Relaxed structures: P42/mnm IrO2(110) on Cmcm CaPtO3(011)

2 cells of IrO2(110) on 1 of CaPtO3(011), with [001] along [100]; the film is strained by −0.5% and −2.8% in the plane and +0.5% along its normal. The learned potential PET-MAD placed the film on the substrate, for up to three pairs of terminations. DFT then relaxed up to 6 Å on each side of the interface, with the rest of the substrate held and the rest of the film rigid, and the same atoms of each slab alone.

The interface (16 Ca, 16 Ir, 80 O and 16 Pt atoms), relaxed in r2SCAN+rVV10:
128
Lattice="3.142 0 0 0 12.2933 0 0 0 50.4" pbc="T T F"
O 3.141 4.692 7.405
O 1.572 2.18 7.465
O 3.14 7.942 7.859
Ca 1.569 5.943 8.294
Pt 1.567 9.107 8.346
Pt 0.001 3.032 8.398
Ca 1.567 0.005 8.531
O 3.138 10.443 8.625
O 3.137 1.266 9.42
O 1.572 3.839 9.467
O 0.001 6.235 10.303
O 1.572 8.82 10.332
O 1.572 11.92 10.894
Ca 3.141 3.97 11.31
Pt 1.572 7.051 11.316
Pt 3.142 0.864 11.367
Ca 0.001 10.123 11.395
O 1.57 2.077 11.839
O 1.568 5.314 12.327
O 0.001 7.874 12.356
O 0 0.469 13.312
O 1.571 10.197 13.258
O 0 3.634 13.814
Ca 1.571 1.796 14.303
Pt 1.571 4.86 14.296
Ca 1.571 7.924 14.289
Pt 0 11.007 14.296
O 0 6.086 14.778
O 0 9.251 15.28
O 1.571 11.817 15.335
O 0 1.849 16.204
O 1.571 4.415 16.259
O 1.571 7.579 16.761
Pt 1.571 2.659 17.243
Pt 0 8.806 17.243
Ca 0 11.869 17.236
Ca 0 5.742 17.25
O 1.571 10.032 17.726
O 1.571 0.903 18.228
O 0 3.469 18.282
O 1.571 5.794 19.151
O 0 8.36 19.206
O 0 11.525 19.708
Pt 1.571 0.458 20.191
Ca 1.571 3.521 20.183
Pt 0 6.604 20.191
Ca 1.571 9.687 20.198
O 0 1.684 20.673
O 0 4.848 21.175
O 1.571 7.414 21.229
O 0 9.739 22.099
O 1.571 0.012 22.153
O 1.571 3.177 22.655
Ca 0 1.339 23.145
Pt 0 4.403 23.137
Ca 0 7.467 23.131
Pt 1.571 10.549 23.137
O 1.571 5.629 23.62
O 1.571 8.793 24.122
O 0 11.36 24.176
O 1.57 1.348 25.02
O 3.141 3.935 25.077
O 3.141 7.19 25.601
Ca 1.57 5.285 26.04
Pt 3.141 2.154 26.052
Pt 1.57 8.401 26.096
Ca 1.569 11.523 26.113
O 3.141 9.65 26.546
O 1.57 2.981 27.041
O 3.14 0.454 27.158
O 3.139 5.486 27.852
O 1.569 7.971 28.097
Ca 3.139 3.064 28.88
Ca 3.14 9.363 28.895
Pt 1.568 6.098 28.987
O 1.568 11.126 29.14
Pt 3.139 0.104 29.448
O 1.568 1.327 29.561
O 1.568 4.372 29.726
O 3.139 6.6 30.187
O 3.137 9.239 31.102
O 3.138 3.01 31.166
O 1.567 11.13 32.1
Ir 3.138 12.29 32.054
O 1.567 1.161 32.175
O 1.567 4.986 32.209
Ir 3.138 6.173 32.181
Ir 1.567 3.068 32.309
O 1.567 7.341 32.288
Ir 1.567 9.244 32.281
O 3.137 3.079 33.514
O 3.137 9.255 33.49
O 3.137 6.091 34.183
O 3.137 12.277 34.181
O 1.567 1.879 35.427
Ir 3.138 3.05 35.443
Ir 1.566 6.121 35.414
O 1.567 8.028 35.416
Ir 3.138 9.204 35.431
O 1.567 10.376 35.44
Ir 1.566 12.274 35.409
O 1.567 4.219 35.456
O 3.137 6.126 36.649
O 3.137 12.273 36.649
O 3.137 3.047 37.388
O 3.137 9.194 37.388
O 1.566 1.146 38.62
Ir 1.566 3.047 38.614
O 1.566 4.947 38.621
Ir 3.137 6.121 38.618
O 1.566 7.293 38.62
Ir 1.566 9.194 38.614
O 1.566 11.094 38.621
Ir 3.137 12.267 38.618
O 3.136 3.039 39.817
O 3.136 9.186 39.817
O 3.136 6.125 40.57
O 3.136 12.272 40.57
Ir 3.136 3.06 41.742
Ir 3.136 9.207 41.742
O 1.565 1.896 41.849
Ir 1.566 6.134 41.83
O 1.565 8.042 41.849
Ir 1.566 12.28 41.83
O 1.565 4.223 41.871
O 1.565 10.37 41.871
O 3.136 6.138 42.987
O 3.136 12.284 42.987

The strained slab of P42/mnm IrO2(110) alone (16 Ir and 32 O atoms), relaxed in r2SCAN+rVV10:
48
Lattice="3.142 0 0 0 12.2933 0 0 0 25.6" pbc="T T F"
O 3.135 3.109 6.81
O 3.134 9.255 6.811
O 1.563 1.216 8.003
Ir 1.564 3.121 7.986
O 1.563 5.025 7.967
O 1.563 7.362 8.003
Ir 1.563 9.267 7.986
O 1.563 11.172 7.967
Ir 3.134 0.049 8.078
Ir 3.134 6.196 8.078
O 3.135 3.111 9.23
O 3.134 9.258 9.23
O 3.135 6.095 9.994
O 3.135 12.241 9.994
Ir 1.564 0.001 11.208
O 1.563 1.905 11.172
Ir 3.134 3.077 11.186
O 1.563 4.244 11.211
Ir 1.564 6.148 11.208
O 1.564 8.052 11.172
Ir 3.135 9.224 11.186
O 1.564 10.39 11.211
O 3.135 0.005 12.429
O 3.135 6.152 12.429
O 3.135 3.073 13.169
O 3.135 9.22 13.169
Ir 3.135 0 14.399
O 1.563 1.172 14.4
Ir 1.564 3.073 14.395
O 1.564 4.973 14.402
Ir 3.135 6.146 14.399
O 1.563 7.319 14.4
Ir 1.564 9.22 14.395
O 1.564 11.119 14.402
O 3.134 3.065 15.598
O 3.134 9.212 15.598
O 3.133 0.004 16.351
O 3.133 6.151 16.351
Ir 3.134 3.086 17.522
Ir 3.134 9.232 17.522
Ir 1.563 0.013 17.61
O 1.563 1.921 17.63
Ir 1.563 6.16 17.61
O 1.563 8.068 17.63
O 1.563 4.249 17.652
O 1.563 10.395 17.652
O 3.134 0.017 18.768
O 3.134 6.163 18.768
